Relaxed structures from a DFT study of gaseous NF2Br; name: bromodifluoroamine

They can include metastable forms and fragments. An ion may have rearranged or come apart. Learned potentials proposed many of the starting structures.

The neutral form of NF2Br (1 Br, 2 F and 1 N atoms, singlet), relaxed in ωB97X-D3(BJ):
4
pbc="F F F"
N -0.282 0.038 0.409
F 0.878 0.741 0.639
F -0.88 0.787 -0.578
Br 0.284 -1.565 -0.47

The cation of NF2Br (1 Br, 2 F and 1 N atoms, charge +1, doublet), relaxed in ωB97X-D3(BJ):
4
pbc="F F F"
N -0.146 0.049 0.184
F 0.77 0.757 0.769
F -0.892 0.807 -0.558
Br 0.267 -1.612 -0.394

The anion of NF2Br (1 Br, 2 F and 1 N atoms, charge -1, doublet), relaxed in ωB97X-D3(BJ):
4
pbc="F F F"
N -0.346 0.46 0.558
F 0.768 1.188 0.305
F -1.128 0.73 -0.515
Br 0.706 -2.379 -0.349
